Relaxed structures from a DFT study of the coincidence interface of RuAl(110) with O-terminated α-quartz SiO2(0001)

They can include metastable forms and reference structures, such as a clean host or a free molecule. Learned potentials proposed many of the starting structures, and made any amorphous part.

A periodic cell (Al66O72Ru66Si30), relaxed in r2SCAN with the first 38 atoms held:
234
Lattice="0 8.4365 0 -14.9137 0 0 -0.4803 -0.4658 24.4985" pbc="T T T"
Al -4.691 1.638 0.5
Al -13.915 1.72 0.518
Al -1.875 5.884 0.461
Ru -9.563 3.849 0.619
Ru -6.069 3.829 0.635
Al -10.771 6.127 0.748
Ru -9.004 8.008 0.678
Ru -3.212 8.039 0.729
Ru -12.376 8.077 0.703
Al -10.612 1.455 0.764
Al -7.824 2.021 0.836
Ru -0.321 3.855 0.831
Al -7.754 5.693 0.76
Al -13.648 5.822 0.802
Ru -6.357 8.149 0.793
Al -1.755 1.693 0.93
Ru -3.263 3.815 0.917
Al -4.857 6.112 0.881
Ru -0.342 7.951 0.922
Ru -12.242 3.704 1.005
Si -12.244 1.449 22.705
Si -7.204 1.387 22.668
Si -4.684 5.604 22.679
Si -9.737 5.685 22.682
Si -2.287 1.564 22.829
Si -14.626 5.867 22.77
O -5.94 1.934 23.517
O -3.353 5.96 23.533
O -10.944 1.733 23.624
O -13.342 0.715 23.657
O -10.786 4.905 23.661
O -13.32 6.007 23.701
O -8.534 6.11 23.693
O -8.107 0.611 23.807
O -1.005 1.626 23.835
O -5.749 5.01 23.751
O -3.445 1.168 23.939
O -0.766 5.388 23.961
Ru -6.245 1.727 2.722
Ru -12.247 1.813 2.679
Ru -3.244 5.923 2.727
Ru -9.264 1.734 2.802
Ru -0.244 1.71 2.814
Ru -3.334 1.766 2.803
Al -7.77 3.848 2.778
Ru -12.218 5.935 2.797
Ru -9.247 5.965 2.757
Ru -6.304 5.974 2.795
Ru -0.34 6.015 2.761
Al -10.74 8.057 2.779
Al -4.76 8.066 2.814
Al -1.74 3.831 2.906
Al -13.813 3.9 2.94
Al -10.642 3.88 2.928
Al -4.842 3.875 2.861
Al -13.651 8.069 2.881
Al -7.78 8.077 2.876
Al -1.86 8.111 2.896
Al -13.685 1.739 4.947
Al -7.739 1.734 4.91
Al -1.786 1.739 4.912
Al -10.759 1.751 4.934
Al -4.818 1.759 4.918
Ru -3.285 3.847 4.921
Ru -6.294 3.871 4.901
Al -13.725 5.966 4.925
Al -10.725 5.955 4.925
Al -7.796 5.98 4.919
Al -4.744 5.959 4.871
Al -1.804 5.97 4.913
Ru -12.206 8.067 4.93
Ru -9.263 8.085 4.929
Ru -6.257 8.068 4.936
Ru -3.308 8.084 4.931
Ru -0.292 8.072 4.923
Ru -9.225 3.84 4.953
Ru -0.303 3.848 4.989
Ru -12.233 3.851 4.958
Ru -0.288 1.747 7.046
Ru -6.269 1.764 7.047
Ru -3.292 1.756 7.006
Al -10.788 3.845 7.031
Al -7.721 3.867 7.017
Al -4.77 3.87 6.976
Al -1.822 3.862 7.046
Ru -6.242 5.982 6.984
Ru -3.28 5.987 7.015
Ru -0.324 5.966 7.023
Al -13.746 8.064 7.02
Al -10.702 8.074 7.041
Al -7.779 8.089 7.032
Al -1.781 8.088 7.005
Ru -12.23 1.706 7.11
Ru -9.25 1.769 7.087
Al -13.686 3.851 7.073
Ru -9.262 5.947 7.068
Ru -12.225 5.975 7.066
Al -4.772 8.098 7.054
Al -7.687 6.001 9.009
Al -1.817 1.781 9.071
Ru -9.264 3.842 9.145
Ru -6.241 3.861 9.133
Ru -3.344 3.897 9.118
Ru -0.319 3.861 9.125
Al -13.801 5.937 9.064
Al -4.747 6.026 9.083
Ru -6.274 8.124 9.14
Ru -3.214 8.104 9.118
Al -10.792 1.728 9.229
Al -7.743 1.742 9.17
Al -13.718 1.78 9.204
Al -4.734 1.771 9.163
Al -10.741 5.958 9.175
Al -1.793 5.993 9.179
Ru -12.246 8.015 9.189
Ru -0.267 8.086 9.188
Ru -12.172 3.853 9.313
Ru -9.301 8.079 9.27
Al -4.699 -0.179 11.065
Ru -7.808 4.044 11.137
Al -1.857 4.033 11.079
Al -13.948 3.802 11.207
Ru -12.455 5.847 11.217
Ru -6.21 6.038 11.203
Ru -9.018 6.212 11.18
Ru -9.279 1.746 11.269
Ru -0.449 1.772 11.297
Al -4.741 3.893 11.287
Al -1.767 8.022 11.288
Ru -13.588 8.21 11.268
Al -7.52 -0.198 11.363
Ru -3.132 1.825 11.386
Ru -6.23 1.884 11.351
Ru -10.405 4.014 11.4
Ru -0.25 5.998 11.423
Ru -3.387 6.068 11.385
Ru -10.941 8.049 11.408
Ru -12.258 1.94 11.745
Ru -10.683 6.021 12.981
Al -7.764 2.608 13.137
Al -12.223 3.982 13.17
Al -4.912 6.716 13.22
Ru -9.161 7.921 13.191
Al -4.706 1.594 13.338
Al -14.106 1.243 13.378
Al -1.499 2.662 13.37
Al -1.961 5.729 13.354
Al -7.598 5.841 13.395
Al -13.551 6.864 13.401
Al -10.458 1.679 13.501
O -4.785 -0.052 14.242
O -2.281 4.043 14.291
O -7.528 4.249 14.308
O -14.535 -0.261 14.425
O -9.062 2.428 14.503
O -12.134 6.792 14.538
O -14.934 2.44 14.592
O -13.067 4.287 14.638
O -6.317 6.567 14.564
O -4.49 2.623 14.74
O -10.463 0.393 14.756
O -1.824 6.716 14.772
Si -3.462 3.636 15.401
Si -5.791 7.854 15.433
Si -8.456 3.583 15.475
Si -0.856 7.755 15.469
Si -14.01 3.422 15.573
Si -11.306 7.721 15.57
O -6.891 0.48 15.942
O -4.213 4.959 15.947
O -1.722 0.601 15.97
O -9.598 4.488 16.13
O -14.945 4.436 16.409
O -12.381 0.038 16.51
O -13.07 2.546 16.555
O -7.516 2.951 16.621
O -10.281 6.941 16.56
O -2.688 2.956 16.65
O -4.993 7.318 16.728
O -15.055 7.09 16.761
Si -7.117 1.501 17.207
Si -2.103 1.57 17.214
Si -9.697 5.634 17.28
Si -4.509 5.864 17.257
Si -12.379 1.367 17.406
Si -14.668 5.675 17.414
O -10.861 1.726 17.846
O -13.115 5.718 17.841
O -8.208 5.869 17.867
O -5.742 1.651 18.024
O -0.752 1.886 18.033
O -8.322 0.98 18.144
O -3.141 6.054 18.08
O -3.196 0.916 18.212
O -5.667 5.223 18.195
O -10.66 5.134 18.476
O -13.253 1.08 18.729
O -0.641 5.429 18.734
Si -9.72 1.279 18.914
Si -4.575 1.145 19.021
Si -7.088 5.418 18.958
Si -12.134 5.403 19.083
Si -14.751 1.349 19.244
Si -2.16 5.525 19.242
O -4.992 -0.253 19.698
O -10.132 -0.095 19.665
O -7.497 4.038 19.697
O -2.616 4.059 19.716
O -0.46 -0.026 19.802
O -12.661 4.084 19.852
O -9.567 2.479 19.982
O -6.993 6.574 20.081
O -12.103 6.652 20.109
O -4.391 2.23 20.21
O -14.706 2.465 20.409
O -2.203 6.551 20.492
Si -8.575 3.475 20.782
Si -6.024 7.633 20.813
Si -11.119 7.737 20.8
Si -3.553 3.434 20.863
Si -13.66 3.544 21.003
Si -1.273 7.754 21.022
O -6.892 0.402 21.427
O -11.977 0.512 21.42
O -9.355 4.721 21.436
O -4.527 4.563 21.451
O -14.521 4.761 21.615
O -2.216 0.418 21.714
O -7.904 2.672 21.996
O -10.305 7.036 21.998
O -5.212 6.977 22.025
O -2.614 2.947 22.094
O -15.132 7.242 22.127
O -12.813 2.869 22.186

A periodic cell (Al66O72Ru66Si30), relaxed in r2SCAN with the first 38 atoms held:
234
Lattice="0 8.4365 0 -14.9137 0 0 -0.4803 -0.4658 24.4985" pbc="T T T"
Al -4.691 1.638 0.5
Al -13.915 1.72 0.518
Al -1.875 5.884 0.461
Ru -9.563 3.849 0.619
Ru -6.069 3.829 0.635
Al -10.771 6.127 0.748
Ru -9.004 8.008 0.678
Ru -3.212 8.039 0.729
Ru -12.376 8.077 0.703
Al -10.612 1.455 0.764
Al -7.824 2.021 0.836
Ru -0.321 3.855 0.831
Al -7.754 5.693 0.76
Al -13.648 5.822 0.802
Ru -6.357 8.149 0.793
Al -1.755 1.693 0.93
Ru -3.263 3.815 0.917
Al -4.857 6.112 0.881
Ru -0.342 7.951 0.922
Ru -12.242 3.704 1.005
Si -12.244 1.449 22.705
Si -7.204 1.387 22.668
Si -4.684 5.604 22.679
Si -9.737 5.685 22.682
Si -2.287 1.564 22.829
Si -14.626 5.867 22.77
O -5.94 1.934 23.517
O -3.353 5.96 23.533
O -10.944 1.733 23.624
O -13.342 0.715 23.657
O -10.786 4.905 23.661
O -13.32 6.007 23.701
O -8.534 6.11 23.693
O -8.107 0.611 23.807
O -1.005 1.626 23.835
O -5.749 5.01 23.751
O -3.445 1.168 23.939
O -0.766 5.388 23.961
Ru -6.235 1.719 2.723
Ru -12.235 1.808 2.682
Ru -3.232 5.914 2.729
Ru -9.253 1.728 2.804
Ru -0.232 1.704 2.815
Ru -3.323 1.758 2.808
Al -7.757 3.842 2.783
Ru -12.204 5.929 2.8
Ru -9.237 5.957 2.761
Ru -6.293 5.965 2.8
Ru -0.326 6.006 2.769
Al -10.728 8.052 2.779
Al -4.748 8.057 2.818
Al -1.728 3.822 2.913
Al -13.798 3.892 2.945
Al -10.63 3.871 2.936
Al -4.831 3.866 2.868
Al -13.638 8.062 2.883
Al -7.771 8.068 2.879
Al -1.843 8.103 2.897
Al -10.731 1.74 4.942
Al -7.723 1.714 4.915
Al -4.793 1.742 4.924
Al -1.759 1.723 4.916
Ru -3.263 3.831 4.934
Ru -6.276 3.851 4.912
Al -13.699 5.949 4.931
Al -10.697 5.935 4.941
Al -4.727 5.942 4.881
Al -7.772 5.967 4.926
Al -1.774 5.952 4.927
Ru -12.18 8.05 4.937
Ru -9.249 8.066 4.937
Ru -6.238 8.053 4.935
Ru -3.279 8.064 4.928
Ru -0.261 8.055 4.93
Al -13.661 1.724 4.952
Ru -12.205 3.836 4.974
Ru -9.197 3.826 4.963
Ru -0.275 3.832 4.998
Ru -6.241 1.736 7.049
Ru -3.251 1.732 7.012
Al -4.75 3.841 6.999
Ru -0.269 5.941 7.045
Ru -6.219 5.954 6.998
Ru -3.248 5.955 7.021
Al -13.7 8.045 7.038
Al -7.764 8.058 7.036
Al -4.726 8.067 7.027
Al -1.736 8.059 7.001
Ru -12.191 1.688 7.116
Ru -9.216 1.746 7.098
Ru -0.251 1.724 7.055
Al -13.638 3.826 7.092
Al -10.733 3.824 7.07
Al -7.7 3.837 7.054
Al -1.776 3.837 7.056
Ru -9.216 5.915 7.085
Ru -12.193 5.954 7.08
Al -10.671 8.049 7.062
Al -1.768 1.746 9.107
Ru -0.252 3.822 9.138
Ru -3.285 3.86 9.116
Al -13.72 5.905 9.127
Al -7.656 5.97 9.079
Al -4.722 5.974 9.106
Ru -6.209 8.087 9.086
Ru -3.16 8.065 9.092
Al -13.667 1.733 9.213
Al -10.706 1.704 9.22
Al -7.718 1.709 9.183
Al -4.688 1.747 9.155
Ru -6.221 3.835 9.158
Al -10.703 5.911 9.155
Al -1.73 5.948 9.168
Ru -12.199 8.006 9.24
Ru -0.22 8.056 9.194
Ru -12.124 3.811 9.343
Ru -9.188 3.827 9.253
Ru -9.278 8.02 9.296
Al -4.652 8.18 11.013
Al -1.793 3.929 11.071
Al -7.478 8.114 11.191
Ru -0.335 1.707 11.303
Ru -6.17 1.795 11.324
Al -13.873 3.79 11.262
Al -4.704 3.849 11.261
Ru -7.743 3.938 11.285
Ru -12.243 5.782 11.299
Ru -6.173 5.985 11.265
Ru -3.268 6.008 11.324
Ru -9.101 6.095 11.264
Ru -13.578 8.023 11.34
Al -1.722 8.013 11.282
Ru -9.22 1.52 11.408
Ru -3.12 1.759 11.412
Ru -15.132 5.943 11.403
Ru -10.978 8.001 11.447
Ru -12.177 1.784 11.499
Ru -10.343 3.882 11.542
Al -7.705 2.339 13.13
Al -4.725 6.637 13.116
Ru -12.197 3.638 13.176
Ru -10.704 5.835 13.18
Al -4.722 1.444 13.328
Al -1.928 5.643 13.344
Al -7.535 5.713 13.316
Al -14.004 1.175 13.409
Al -1.481 2.557 13.358
Al -9.146 7.936 13.385
Al -10.402 1.96 13.612
Al -13.534 6.415 13.594
O -5.087 8.13 14.204
O -2.302 3.96 14.266
O -7.615 7.334 14.411
O -14.509 8.1 14.399
O -13.504 4.739 14.476
O -10.224 0.378 14.639
O -14.884 2.447 14.594
O -8.847 2.601 14.557
O -12.036 6.823 14.596
O -4.475 2.453 14.734
O -7.341 4.684 14.723
O -1.816 6.678 14.736
Si -6.326 7.904 15.288
Si -3.509 3.556 15.353
Si -0.866 7.758 15.412
Si -14.077 3.602 15.486
Si -11.235 7.857 15.53
Si -8.367 3.807 15.566
O -4.326 4.876 15.83
O -1.757 0.612 15.888
O -6.876 0.817 15.957
O -9.664 4.637 16.076
O -12.318 0.383 16.227
O -5.642 7 16.449
O -12.961 2.889 16.45
O -15.062 4.444 16.451
O -2.752 2.95 16.647
O -10.317 7.112 16.641
O -15.088 7.139 16.736
O -7.619 3.151 16.837
Si -4.783 5.777 17.106
Si -2.172 1.543 17.162
Si -12.368 1.615 17.267
Si -7.155 1.682 17.306
Si -9.774 5.729 17.279
Si -14.8 5.715 17.419
O -10.863 1.839 17.824
O -13.27 5.761 17.917
O -8.309 5.912 17.932
O -3.428 6.131 17.948
O -0.853 1.868 18.021
O -3.289 0.856 18.117
O -5.783 1.78 18.129
O -8.348 1.035 18.187
O -5.793 5.092 18.166
O -10.776 5.186 18.418
O -13.304 1.191 18.512
O -0.881 5.53 18.654
Si -9.773 1.31 18.915
Si -4.6 1.149 19.023
Si -7.175 5.379 18.967
Si -12.22 5.429 19.091
Si -2.409 5.645 19.124
Si -14.766 1.362 19.17
O -5.07 -0.26 19.64
O -10.21 -0.09 19.606
O -7.584 3.998 19.698
O -2.782 4.172 19.661
O -0.403 -0.029 19.773
O -12.677 4.082 19.85
O -9.655 2.452 20.049
O -7.002 6.517 20.103
O -12.152 6.653 20.143
O -4.308 2.162 20.247
O -14.695 2.458 20.355
O -2.361 6.7 20.358
Si -8.632 3.447 20.804
Si -6.047 7.612 20.8
Si -11.137 7.735 20.792
Si -3.556 3.44 20.865
Si -13.672 3.531 20.997
Si -1.301 7.765 20.953
O -6.899 0.384 21.436
O -11.983 0.514 21.418
O -9.387 4.71 21.446
O -4.565 4.511 21.496
O -14.526 4.738 21.63
O -2.188 0.444 21.695
O -7.921 2.663 22.006
O -10.29 7.037 21.972
O -5.191 6.97 21.994
O -2.573 2.959 22.073
O -15.196 7.183 22.061
O -12.823 2.858 22.179

A periodic cell (Al66O72Ru66Si30), relaxed in r2SCAN with the first 38 atoms held:
234
Lattice="0 8.4365 0 -14.9137 0 0 -0.4803 -0.4658 24.4985" pbc="T T T"
Al -4.691 1.638 0.5
Al -13.915 1.72 0.518
Al -1.875 5.884 0.461
Ru -9.563 3.849 0.619
Ru -6.069 3.829 0.635
Al -10.771 6.127 0.748
Ru -9.004 8.008 0.678
Ru -3.212 8.039 0.729
Ru -12.376 8.077 0.703
Al -10.612 1.455 0.764
Al -7.824 2.021 0.836
Ru -0.321 3.855 0.831
Al -7.754 5.693 0.76
Al -13.648 5.822 0.802
Ru -6.357 8.149 0.793
Al -1.755 1.693 0.93
Ru -3.263 3.815 0.917
Al -4.857 6.112 0.881
Ru -0.342 7.951 0.922
Ru -12.242 3.704 1.005
Si -12.244 1.449 22.705
Si -7.204 1.387 22.668
Si -4.684 5.604 22.679
Si -9.737 5.685 22.682
Si -2.287 1.564 22.829
Si -14.626 5.867 22.77
O -5.94 1.934 23.517
O -3.353 5.96 23.533
O -10.944 1.733 23.624
O -13.342 0.715 23.657
O -10.786 4.905 23.661
O -13.32 6.007 23.701
O -8.534 6.11 23.693
O -8.107 0.611 23.807
O -1.005 1.626 23.835
O -5.749 5.01 23.751
O -3.445 1.168 23.939
O -0.766 5.388 23.961
Ru -6.244 1.72 2.724
Ru -12.244 1.809 2.679
Ru -3.244 5.917 2.731
Ru -9.262 1.729 2.802
Ru -0.245 1.708 2.814
Ru -3.334 1.762 2.803
Al -7.768 3.845 2.785
Ru -12.217 5.932 2.8
Ru -9.248 5.96 2.76
Ru -6.302 5.971 2.799
Ru -0.338 6.008 2.765
Al -10.741 8.053 2.776
Al -4.759 8.059 2.817
Al -1.743 3.826 2.914
Al -13.808 3.894 2.944
Al -10.64 3.875 2.935
Al -4.846 3.87 2.867
Al -13.652 8.065 2.883
Al -7.781 8.07 2.875
Al -1.856 8.106 2.894
Al -13.688 1.73 4.937
Al -10.757 1.746 4.925
Al -7.737 1.725 4.903
Al -4.814 1.744 4.917
Al -1.788 1.734 4.91
Ru -3.295 3.839 4.936
Ru -6.292 3.857 4.923
Al -10.722 5.942 4.933
Al -13.726 5.959 4.931
Al -7.789 5.965 4.921
Al -4.758 5.952 4.887
Al -1.798 5.957 4.921
Ru -12.199 8.056 4.933
Ru -9.267 8.07 4.929
Ru -6.266 8.054 4.932
Ru -3.302 8.07 4.925
Ru -0.291 8.064 4.927
Ru -12.227 3.845 4.972
Ru -9.223 3.83 4.973
Ru -0.297 3.842 4.992
Ru -6.268 1.727 7.038
Ru -3.292 1.75 7.008
Ru -0.287 1.736 7.039
Al -1.81 3.848 7.043
Al -4.803 3.858 7.02
Ru -6.268 5.981 7.016
Ru -3.28 5.961 7.016
Ru -0.31 5.957 7.044
Al -13.745 8.053 7.026
Al -7.799 8.069 7.049
Al -4.753 8.072 7.029
Al -1.784 8.075 7.004
Ru -12.231 1.705 7.08
Ru -9.244 1.739 7.064
Al -13.678 3.846 7.088
Al -10.758 3.839 7.079
Al -7.726 3.849 7.055
Ru -9.25 5.95 7.068
Ru -12.224 5.964 7.075
Al -10.698 8.061 7.063
Al -7.743 1.747 9.138
Al -1.806 1.762 9.085
Ru -3.319 3.875 9.11
Ru -0.308 3.852 9.124
Al -13.764 5.925 9.135
Al -7.761 5.957 9.11
Al -4.756 5.986 9.086
Ru -6.276 8.096 9.094
Ru -3.221 8.087 9.103
Al -10.765 1.72 9.156
Al -13.736 1.76 9.179
Al -4.745 1.762 9.152
Ru -9.253 3.836 9.161
Ru -6.242 3.857 9.175
Al -10.741 5.944 9.154
Al -1.8 5.975 9.178
Ru -12.268 8.05 9.156
Ru -0.279 8.071 9.195
Ru -12.185 3.82 9.348
Ru -9.256 8.069 9.389
Al -4.706 8.209 11.03
Al -1.861 3.965 11.069
Ru -9.288 1.772 11.242
Al -13.959 3.839 11.242
Al -7.678 3.871 11.22
Ru -9.264 5.885 11.245
Ru -6.262 6.014 11.22
Ru -0.403 1.731 11.284
Al -4.705 3.856 11.277
Ru -12.334 5.859 11.281
Ru -13.643 8.023 11.301
Al -1.787 8.028 11.291
Ru -6.26 1.774 11.363
Ru -3.169 1.793 11.379
Ru -3.406 6.043 11.378
Ru -0.322 5.961 11.409
Ru -11.047 8.057 11.365
Ru -12.326 1.762 11.459
Ru -10.439 3.813 11.522
Ru -7.498 8.058 11.5
Ru -9.323 7.975 13.011
Ru -12.246 3.619 13.072
Al -7.815 1.714 13.228
Al -10.852 5.951 13.24
Al -4.863 6.727 13.231
Al -4.653 1.605 13.343
Al -1.51 2.573 13.338
Al -1.98 5.661 13.347
Al -14.114 1.072 13.386
Al -7.629 6.021 13.412
Al -13.637 6.256 13.546
Al -10.541 1.826 13.623
O -4.663 -0.015 14.263
O -2.267 3.983 14.275
O -14.489 7.995 14.428
O -8.938 2.391 14.527
O -13.557 4.621 14.498
O -7.748 4.645 14.454
O -6.24 6.66 14.524
O -14.937 2.354 14.58
O -11.983 6.626 14.567
O -10.476 0.366 14.707
O -4.553 2.68 14.713
O -1.833 6.642 14.771
Si -3.469 3.623 15.383
Si -5.703 7.906 15.432
Si -14.089 3.46 15.496
Si -8.44 3.652 15.452
Si -0.837 7.659 15.467
Si -11.267 7.699 15.578
O -6.811 0.546 15.905
O -1.683 0.519 15.978
O -4.165 4.966 15.952
O -9.685 4.354 16.226
O -12.946 2.643 16.336
O -12.372 0.059 16.443
O -2.72 2.874 16.603
O -7.424 3.025 16.557
O -14.994 4.285 16.554
O -10.235 6.919 16.559
O -4.955 7.329 16.736
O -15.055 6.976 16.758
Si -2.114 1.509 17.19
Si -7.082 1.574 17.167
Si -12.359 1.447 17.274
Si -9.688 5.584 17.288
Si -4.472 5.869 17.26
Si -14.667 5.589 17.461
O -10.848 1.748 17.773
O -13.098 5.656 17.835
O -8.182 5.821 17.835
O -5.73 1.681 18.031
O -0.796 1.878 18.031
O -8.317 1.044 18.068
O -3.098 6.052 18.078
O -3.206 0.867 18.194
O -5.629 5.234 18.203
O -10.632 5.18 18.533
O -13.263 1.202 18.584
O -0.606 5.427 18.812
Si -9.712 1.316 18.856
Si -7.066 5.411 18.943
Si -4.569 1.141 19.015
Si -12.12 5.424 19.101
Si -14.736 1.378 19.202
Si -2.142 5.539 19.266
O -10.12 -0.052 19.634
O -5.001 -0.25 19.695
O -7.466 4.039 19.706
O -2.608 4.079 19.741
O -15.291 -0.012 19.802
O -9.561 2.512 19.931
O -12.62 4.118 19.905
O -7 6.58 20.058
O -12.119 6.713 20.077
O -4.359 2.221 20.205
O -14.676 2.486 20.374
O -2.191 6.596 20.488
Si -8.568 3.479 20.768
Si -6.032 7.629 20.806
Si -11.1 7.765 20.774
Si -3.549 3.436 20.872
Si -13.65 3.555 21.012
Si -1.231 7.78 21.008
O -6.894 0.394 21.433
O -11.957 0.536 21.408
O -9.344 4.716 21.443
O -4.535 4.555 21.456
O -14.533 4.756 21.622
O -2.178 0.447 21.691
O -7.917 2.656 21.982
O -10.301 7.029 21.966
O -5.216 6.97 22.016
O -2.62 2.955 22.114
O -15.118 7.248 22.128
O -12.83 2.868 22.206

A periodic cell (Al66O72Ru66Si30), relaxed in r2SCAN with the first 38 atoms held:
234
Lattice="0 8.4365 0 -14.9137 0 0 -0.4803 -0.4658 24.4985" pbc="T T T"
Al -4.691 1.638 0.5
Al -13.915 1.72 0.518
Al -1.875 5.884 0.461
Ru -9.563 3.849 0.619
Ru -6.069 3.829 0.635
Al -10.771 6.127 0.748
Ru -9.004 8.008 0.678
Ru -3.212 8.039 0.729
Ru -12.376 8.077 0.703
Al -10.612 1.455 0.764
Al -7.824 2.021 0.836
Ru -0.321 3.855 0.831
Al -7.754 5.693 0.76
Al -13.648 5.822 0.802
Ru -6.357 8.149 0.793
Al -1.755 1.693 0.93
Ru -3.263 3.815 0.917
Al -4.857 6.112 0.881
Ru -0.342 7.951 0.922
Ru -12.242 3.704 1.005
Si -12.244 1.449 22.705
Si -7.204 1.387 22.668
Si -4.684 5.604 22.679
Si -9.737 5.685 22.682
Si -2.287 1.564 22.829
Si -14.626 5.867 22.77
O -5.94 1.934 23.517
O -3.353 5.96 23.533
O -10.944 1.733 23.624
O -13.342 0.715 23.657
O -10.786 4.905 23.661
O -13.32 6.007 23.701
O -8.534 6.11 23.693
O -8.107 0.611 23.807
O -1.005 1.626 23.835
O -5.749 5.01 23.751
O -3.445 1.168 23.939
O -0.766 5.388 23.961
Ru -6.24 1.724 2.723
Ru -12.245 1.812 2.677
Ru -3.242 5.918 2.733
Ru -9.262 1.731 2.8
Ru -0.246 1.709 2.816
Ru -3.331 1.761 2.807
Al -7.769 3.846 2.779
Ru -12.217 5.934 2.8
Ru -9.246 5.964 2.76
Ru -6.301 5.971 2.798
Ru -0.338 6.01 2.766
Al -10.743 8.054 2.775
Al -4.755 8.061 2.82
Al -1.741 3.826 2.912
Al -13.809 3.896 2.944
Al -10.638 3.878 2.929
Al -4.839 3.871 2.863
Al -13.655 8.067 2.885
Al -7.775 8.073 2.874
Al -1.857 8.107 2.901
Al -13.69 1.733 4.941
Al -10.753 1.745 4.923
Al -7.732 1.725 4.897
Al -4.805 1.747 4.926
Al -1.789 1.732 4.923
Ru -3.29 3.841 4.927
Ru -6.292 3.859 4.908
Al -10.721 5.945 4.936
Al -13.722 5.957 4.938
Al -7.786 5.969 4.92
Al -4.752 5.952 4.888
Al -1.795 5.959 4.93
Ru -12.203 8.058 4.933
Ru -9.264 8.072 4.918
Ru -6.257 8.058 4.937
Ru -3.3 8.07 4.942
Ru -0.292 8.062 4.94
Ru -12.218 3.845 4.965
Ru -9.22 3.832 4.963
Ru -0.298 3.842 4.988
Ru -6.27 1.734 7.034
Ru -3.29 1.756 7.038
Al -1.824 3.847 7.035
Al -7.717 3.857 7.04
Al -4.801 3.86 6.993
Ru -6.261 5.981 7.005
Ru -3.277 5.959 7.032
Al -13.754 8.055 7.033
Al -10.694 8.063 7.036
Al -7.79 8.071 7.03
Al -1.779 8.077 7.031
Ru -12.221 1.701 7.081
Ru -9.238 1.751 7.056
Ru -0.285 1.751 7.055
Al -13.647 3.847 7.062
Al -10.754 3.844 7.078
Ru -9.242 5.946 7.066
Ru -0.306 5.938 7.066
Ru -12.215 5.973 7.086
Al -4.76 8.079 7.056
Al -7.734 1.749 9.149
Al -1.795 1.737 9.115
Ru -9.224 3.844 9.148
Ru -0.319 3.848 9.103
Ru -6.226 3.851 9.132
Ru -3.301 3.875 9.148
Al -13.748 5.931 9.136
Al -7.732 5.967 9.122
Al -4.765 5.997 9.082
Ru -6.301 8.094 9.113
Ru -3.232 8.09 9.15
Al -10.76 1.739 9.168
Al -13.717 1.757 9.163
Al -4.758 1.753 9.163
Al -10.727 5.934 9.182
Al -1.804 5.996 9.178
Ru -12.255 8.049 9.169
Ru -0.259 8.067 9.232
Ru -12.185 3.827 9.339
Ru -9.317 8.078 9.251
Al -4.776 8.21 11.054
Ru -9.262 1.746 11.249
Al -13.974 3.848 11.23
Al -7.649 3.884 11.213
Ru -1.781 3.966 11.203
Ru -6.186 5.979 11.239
Ru -0.331 1.706 11.26
Al -4.696 3.856 11.283
Ru -12.336 5.85 11.302
Ru -9.198 5.939 11.254
Ru -13.566 8.038 11.314
Ru -10.965 8.058 11.343
Al -7.616 8.064 11.265
Al -1.796 8.075 11.341
Ru -6.247 1.804 11.388
Ru -3.186 1.796 11.359
Ru -0.308 6.009 11.39
Ru -3.386 6.07 11.375
Ru -12.311 1.782 11.479
Ru -10.39 3.84 11.49
Ru -12.239 3.628 13.046
Ru -9.306 7.925 13.118
Al -7.796 1.66 13.23
Al -4.883 6.757 13.242
Al -1.543 2.648 13.278
Al -2.006 5.572 13.346
Al -10.822 5.946 13.254
Al -14.148 1.081 13.399
Al -4.68 1.582 13.355
Al -7.594 6.011 13.368
Al -10.496 1.859 13.611
Al -13.604 6.299 13.561
O -4.637 -0.031 14.295
O -2.306 3.968 14.349
O -7.667 4.623 14.409
O -14.499 7.988 14.42
O -8.901 2.4 14.521
O -13.579 4.64 14.463
O -6.295 6.723 14.523
O -14.945 2.369 14.555
O -11.987 6.645 14.568
O -10.489 0.41 14.705
O -4.581 2.654 14.727
O -1.821 6.612 14.73
Si -3.513 3.593 15.426
Si -8.393 3.673 15.423
Si -14.093 3.471 15.468
Si -0.856 7.641 15.451
Si -5.712 7.923 15.452
Si -11.266 7.724 15.569
O -6.801 0.581 15.918
O -1.706 0.496 15.972
O -4.216 4.942 15.977
O -9.643 4.405 16.167
O -12.942 2.658 16.307
O -12.379 0.074 16.433
O -14.994 4.281 16.54
O -7.413 3.057 16.569
O -10.232 6.952 16.556
O -2.776 2.841 16.651
O -15.071 6.966 16.744
O -4.984 7.317 16.752
Si -2.132 1.477 17.196
Si -7.074 1.607 17.18
Si -12.36 1.467 17.256
Si -9.681 5.604 17.263
Si -4.495 5.861 17.279
Si -14.675 5.583 17.45
O -10.848 1.761 17.761
O -13.108 5.66 17.828
O -8.186 5.841 17.842
O -5.721 1.698 18.045
O -0.808 1.859 18.023
O -8.313 1.073 18.074
O -3.108 6.045 18.075
O -3.208 0.82 18.211
O -5.639 5.235 18.239
O -10.639 5.168 18.487
O -13.264 1.228 18.568
O -0.614 5.42 18.801
Si -9.719 1.326 18.852
Si -4.569 1.129 19.025
Si -7.084 5.412 18.957
Si -12.116 5.422 19.081
Si -14.735 1.384 19.193
Si -2.147 5.539 19.263
O -10.121 -0.046 19.624
O -5.026 -0.259 19.691
O -7.488 4.032 19.701
O -2.611 4.081 19.747
O -15.272 -0.009 19.807
O -9.583 2.512 19.941
O -12.614 4.121 19.896
O -7.024 6.569 20.086
O -12.102 6.708 20.061
O -4.343 2.205 20.216
O -14.68 2.498 20.359
O -2.187 6.604 20.478
Si -8.581 3.473 20.771
Si -6.045 7.622 20.813
Si -11.095 7.766 20.768
Si -3.548 3.433 20.877
Si -13.646 3.559 21.002
Si -1.225 7.784 21.004
O -6.899 0.393 21.436
O -11.957 0.529 21.41
O -9.352 4.714 21.444
O -4.538 4.551 21.459
O -14.526 4.761 21.619
O -2.174 0.452 21.687
O -7.919 2.656 21.982
O -10.295 7.03 21.961
O -5.216 6.97 22.018
O -2.618 2.96 22.121
O -15.121 7.247 22.131
O -12.83 2.864 22.196
